BiSbSi2O7 (C2)

BiSbSi2O7 was derived from Bi2Si2O7 (C2/m; itself a constructed crystal) by replacing 50% of the Bi by Sb in an ordered pattern.

Method
The geometry is from HSE06 (VASP, 520 eV cutoff) under symmetry constraints. Single-point runs followed with G0W0@HSE06 (VASP). Values from r2SCAN (VASP) follow a separate relaxation.

Computing times, on virtual CPUs of a shared Intel Xeon server
Method | k-points | One run
HSE06 (VASP) | 3×3×4 | 12 min on 16 CPUs
r2SCAN (VASP) | 4×4×5 | 3 min on 1 CPU
TPSS (VASP) | 4×4×5 | 17 min on 1 CPU
DD-r2SCANH (VASP) | 3×3×3 | 4.3 min on 8 CPUs
G0W0@HSE06 (VASP) | 2×2×3 | 15 min on 16 CPUs
evGW@r2SCAN (VASP) | 2×2×3 | 19 min on 16 CPUs
One run is the wall time to compute the 11-atom cell from scratch, at fixed geometry with those k-points, plus any analysis of its bands, orbitals and charges, which differs between methods. One run of DD-r2SCANH (VASP) leaves out the run for its permittivity. Semilocal runs correct the energies, forces and stresses of HSE06 (VASP) for a coarse k-mesh, and a single run's time leaves them out.

A machine-learned potential finds that this structure, once disturbed, distorts and gains at least 16 meV per atom. The G0W0@HSE06 k-mesh misses a band edge, which was reached by a step of 0.32 eV along the r2SCAN bands. Spin-orbit coupling is left out of the properties listed below, though the crystal holds Bi and Sb. The HSE06 k-mesh is coarse, which can put its gap about 0.05 eV off.

Structure
The crystal is monoclinic (C2). Its primitive cell in extended XYZ format, in Å:
11
Lattice="-5.8513 0.0804 0.0108 1.6108 -5.6258 0.0108 0.4896 0.6403 4.5731" pbc="T T T"
O 1.816 -5.275 2.297
O -1.309 -1.512 3.418
O -2.635 -3.246 1.177
O 0.098 -2.15 1.305
O -3.84 -2.872 3.547
O -1.65 -4.436 3.289
O -1.985 -0.447 1.048
Si -0.736 -0.946 1.967
Si -3.031 -3.947 2.627
Sb -3.456 -1.751 0.011
Bi -0.659 -3.89 0.011

Properties
Property | HSE06 | G0W0@HSE06 | r2SCAN
Band gap (eV) | 3.35 | 4.14 | 2.59
Formation energy (eV/atom) | −2.124 | n/a | −2.248
Volume per atom (Å³) | 13.64 | n/a | 13.53
Harmonic-mean electron mass (m_e) | n/a | n/a | 0.705

evGW@r2SCAN tends to overestimate gaps. The self-consistent evGW@r2SCAN in the program VASP gives a band gap of 4.30 eV.

Stability
At 0 K, PBEsol in the program VASP finds it unstable against strain.